Relaxed crystal structures

ScGaO3 (P63cm), relaxed in HSE06:
{"group": "P6_3cm", "cell": {"a": 5.718, "c": 11.504}, "sites": [["Sc", "2a", 0, 0, 0], ["Sc", "4b", "1/3", "2/3", 0.0365], ["Ga", "6c", 0.3339, 0, 0.272], ["O", "2a", 0, 0, 0.2972], ["O", "4b", "1/3", "2/3", 0.2522], ["O", "6c", 0.3078, 0, 0.1048], ["O", "6c", 0.3594, 0, 0.4374]]}

ScGa3O3N2 (P63/mmc), relaxed in HSE06:
{"group": "P6_3/mmc", "cell": {"a": 3.258, "c": 22.028}, "sites": [["Sc", "2a", 0, 0, 0], ["Ga", "4f", "1/3", "2/3", 0.1352], ["Ga", "2b", 0, 0, 0.25], ["O", "4f", "1/3", "2/3", 0.0457], ["O", "2c", "1/3", "2/3", 0.25], ["N", "4e", 0, 0, 0.1559]]}

KSc2GaO5 (P63/mmc), relaxed in HSE06:
{"group": "P6_3/mmc", "cell": {"a": 3.254, "c": 24.015}, "sites": [["K", "2a", 0, 0, 0], ["Sc", "4f", "2/3", "1/3", 0.1269], ["Ga", "2b", 0, 0, 0.25], ["O", "4f", "1/3", "2/3", 0.082], ["O", "4e", 0, 0, 0.1682], ["O", "2d", "2/3", "1/3", 0.25]]}

KSc2GaO5 (P63/mmc), relaxed in HSE06:
{"group": "P6_3/mmc", "cell": {"a": 3.228, "c": 24.399}, "sites": [["K", "2a", 0, 0, 0], ["Sc", "4f", "2/3", "1/3", 0.1251], ["Ga", "2b", 0, 0, 0.25], ["O", "4f", "1/3", "2/3", 0.0809], ["O", "4e", 0, 0, 0.1674], ["O", "2c", "1/3", "2/3", 0.25]]}

Sc2Ga2O5 (P63/mmc), relaxed in HSE06:
{"group": "P6_3/mmc", "cell": {"a": 3.233, "c": 24.043}, "sites": [["Sc", "4f", "1/3", "2/3", 0.1261], ["Ga", "2a", 0, 0, 0], ["Ga", "2b", 0, 0, 0.25], ["O", "2c", "1/3", "2/3", 0.25], ["O", "4e", 0, 0, 0.1679], ["O", "4f", "1/3", "2/3", 0.5822]]}

ScGa2O4 (C2/m), relaxed in HSE06:
{"group": "C2/m", "cell": {"a": 12.78, "b": 3.145, "c": 11.619, "beta": 121.49}, "sites": [["Sc", "4i", 0.7303, 0, 0.1144], ["Ga", "4i", 0.0198, 0, 0.1703], ["Ga", "4i", 0.4779, 0, 0.3848], ["O", "4i", 0.8545, 0, 0.0351], ["O", "4i", 0.3181, 0, 0.2368], ["O", "4i", 0.5873, 0, 0.1548], ["O", "4i", 0.0338, 0, 0.3375]]}

ScGa3O5 (C2/m), relaxed in HSE06:
{"group": "C2/m", "cell": {"a": 20.596, "b": 3.137, "c": 8.864, "beta": 122.7}, "sites": [["Sc", "4i", 0.3192, 0, 0.1906], ["Ga", "4i", 0.339, 0, 0.8304], ["Ga", "4i", 0.9686, 0, 0.1909], ["Ga", "4i", 0.8919, 0, 0.59], ["O", "4i", 0.2664, 0, 0.8906], ["O", "4i", 0.3493, 0, 0.4549], ["O", "4i", 0.4353, 0, 0.043], ["O", "4i", 0.8891, 0, 0.2332], ["O", "4i", 0.8384, 0, 0.7176]]}

ScGa3HO5 (C2/m), relaxed in HSE06:
{"group": "C2/m", "cell": {"a": 19.836, "b": 3.139, "c": 8.802, "beta": 88.58}, "sites": [["Sc", "4i", 0.3043, 0, 0.1143], ["Ga", "4i", 0.3413, 0, 0.7314], ["Ga", "4i", 0.9439, 0, 0.9473], ["Ga", "4i", 0.8704, 0, 0.4077], ["O", "4i", 0.2706, 0, 0.8714], ["O", "4i", 0.3286, 0, 0.3419], ["O", "4i", 0.4224, 0, 0.8332], ["O", "4i", 0.8666, 0, 0.0724], ["O", "4i", 0.8414, 0, 0.6199], ["H", "4i", 0.9482, 0, 0.3967]]}

Sc2Ga3O6H(OH) (P2/m), relaxed in HSE06:
{"group": "P2/m", "cell": {"a": 12.727, "b": 3.162, "c": 11.574, "beta": 122.28}, "sites": [["Sc", "2m", 0.7295, 0, 0.1115], ["Sc", "2n", 0.2213, 0.5, 0.1087], ["Ga", "2m", 0.0261, 0, 0.1868], ["Ga", "2n", 0.5216, 0.5, 0.1719], ["Ga", "2m", 0.4766, 0, 0.3835], ["O", "2m", 0.856, 0, 0.0429], ["O", "2n", 0.3542, 0.5, 0.0302], ["O", "2m", 0.316, 0, 0.2311], ["O", "2n", 0.8179, 0.5, 0.2432], ["O", "2m", 0.5882, 0, 0.156], ["O", "2n", 0.0857, 0.5, 0.1538], ["O", "2n", 0.5345, 0.5, 0.3387], ["H", "2m", 0.0449, 0, 0.3316], ["H", "2n", 0.8981, 0.5, 0.3257]]}

Sc2Ga3HO6F (P2/m), relaxed in r2SCAN:
{"group": "P2/m", "cell": {"a": 12.686, "b": 3.149, "c": 11.6, "beta": 123.44}, "sites": [["Sc", "2m", 0.7315, 0, 0.1134], ["Sc", "2n", 0.218, 0.5, 0.1042], ["Ga", "2m", 0.0339, 0, 0.1971], ["Ga", "2n", 0.5254, 0.5, 0.1764], ["Ga", "2m", 0.4797, 0, 0.3856], ["O", "2m", 0.8586, 0, 0.0508], ["O", "2n", 0.3561, 0.5, 0.0297], ["O", "2m", 0.3176, 0, 0.2279], ["F", "2n", 0.8179, 0.5, 0.242], ["O", "2m", 0.5941, 0, 0.1621], ["O", "2n", 0.087, 0.5, 0.1535], ["O", "2n", 0.5402, 0.5, 0.3439], ["H", "2m", 0.0588, 0, 0.3424]]}

ScGa3HO5 (C2/m), relaxed in HSE06:
{"group": "C2/m", "cell": {"a": 12.884, "b": 3.142, "c": 13.272, "beta": 100.48}, "sites": [["Sc", "4i", 0.3403, 0, 0.087], ["Ga", "4i", 0.0852, 0, 0.1289], ["Ga", "4i", 0.7557, 0, 0.2896], ["Ga", "4i", 0.4043, 0, 0.4868], ["O", "4i", 0.1669, 0, 0.0269], ["O", "4i", 0.8255, 0, 0.178], ["O", "4i", 0.5087, 0, 0.1186], ["O", "4i", 0.1763, 0, 0.2559], ["O", "4i", 0.8547, 0, 0.4047], ["H", "4i", 0.3386, 0, 0.5767]]}
